Relaxed structures: Pm-3m FeCo(110) on Fm-3m Na2Te(110)

3 cells of FeCo(110) on 1 of Na2Te(110), with [1-11] along [1-10]; the film is strained by +4.3% and +4.3% in the plane and −4.7% along its normal. The learned potential PET-MAD placed the film on the substrate, for up to three pairs of terminations. DFT then relaxed up to 6 Å on each side of the interface, with the rest of the substrate held and the rest of the film rigid, and the same atoms of each slab alone.

The interface (18 Co, 18 Fe, 16 Na and 8 Te atoms), relaxed in r2SCAN+rVV10:
60
Lattice="5.1078 0 0 0 7.2235 0 0 0 43.2" pbc="T T F"
Na 0.009 1.986 6.735
Te 2.564 3.611 6.672
Na 0.009 5.235 6.739
Te 5.107 0.002 9.113
Na 2.555 1.823 9.18
Na 2.553 5.4 9.177
Na 0 1.806 11.721
Te 2.554 3.612 11.721
Na 0 5.418 11.721
Te 0 0 14.275
Na 2.554 1.806 14.275
Na 2.554 5.418 14.275
Na 0 1.806 16.828
Te 2.554 3.612 16.828
Na 0 5.418 16.828
Te 0 0 19.382
Na 2.554 1.806 19.382
Na 2.554 5.418 19.382
Te 2.561 3.612 21.874
Na 0.002 1.806 21.973
Na 0.012 5.418 21.972
Na 2.548 1.923 24.447
Na 2.586 5.303 24.447
Te 0.014 0.002 24.694
Co 3.439 1.232 27.034
Fe 0.945 1.3 26.98
Co 0.019 3.614 27.045
Fe 4.198 5.928 26.979
Co 1.705 5.996 27.035
Fe 2.572 3.614 27.058
Co 0.018 0.002 28.904
Fe 2.572 0.003 28.899
Co 1.728 2.398 28.944
Fe 4.287 2.411 28.916
Fe 0.856 4.818 28.917
Co 3.415 4.831 28.944
Fe 0.866 1.195 30.878
Co 3.423 1.204 30.882
Co 0.019 3.613 30.885
Fe 2.573 3.614 30.891
Co 1.724 6.023 30.883
Fe 4.281 6.032 30.879
Co 0.018 0.003 32.829
Fe 2.572 0.003 32.829
Co 1.721 2.411 32.829
Fe 4.275 2.411 32.829
Fe 0.87 4.818 32.829
Co 3.424 4.818 32.829
Fe 0.87 1.207 34.734
Co 3.424 1.207 34.734
Co 0.018 3.615 34.734
Fe 2.572 3.615 34.734
Co 1.721 6.022 34.734
Fe 4.275 6.022 34.734
Co 0.018 0.003 36.64
Fe 2.572 0.003 36.64
Co 1.721 2.411 36.64
Fe 4.275 2.411 36.64
Fe 0.87 4.818 36.64
Co 3.424 4.818 36.64

The strained slab of Pm-3m FeCo(110) alone (18 Co and 18 Fe atoms), relaxed in r2SCAN+rVV10:
36
Lattice="5.1078 0 0 0 7.2235 0 0 0 23.04" pbc="T T F"
Fe 0.878 1.218 6.663
Co 3.431 1.218 6.685
Co 0.026 3.626 6.685
Fe 2.581 3.625 6.664
Co 1.729 6.034 6.685
Fe 4.283 6.033 6.663
Co 0.026 0.015 8.578
Fe 2.579 0.015 8.552
Co 1.728 2.422 8.578
Fe 4.282 2.423 8.552
Fe 0.877 4.83 8.552
Co 3.431 4.83 8.577
Fe 0.878 1.218 10.524
Co 3.432 1.218 10.526
Co 0.026 3.626 10.526
Fe 2.58 3.626 10.524
Co 1.729 6.034 10.526
Fe 4.283 6.034 10.524
Co 0.026 0.014 12.473
Fe 2.58 0.014 12.473
Co 1.729 2.422 12.473
Fe 4.282 2.422 12.473
Fe 0.877 4.83 12.473
Co 3.431 4.83 12.473
Fe 0.877 1.218 14.378
Co 3.431 1.218 14.378
Co 0.026 3.626 14.378
Fe 2.58 3.626 14.378
Co 1.729 6.034 14.378
Fe 4.282 6.034 14.378
Co 0.026 0.014 16.284
Fe 2.58 0.014 16.284
Co 1.729 2.422 16.284
Fe 4.282 2.422 16.284
Fe 0.877 4.83 16.284
Co 3.431 4.83 16.284
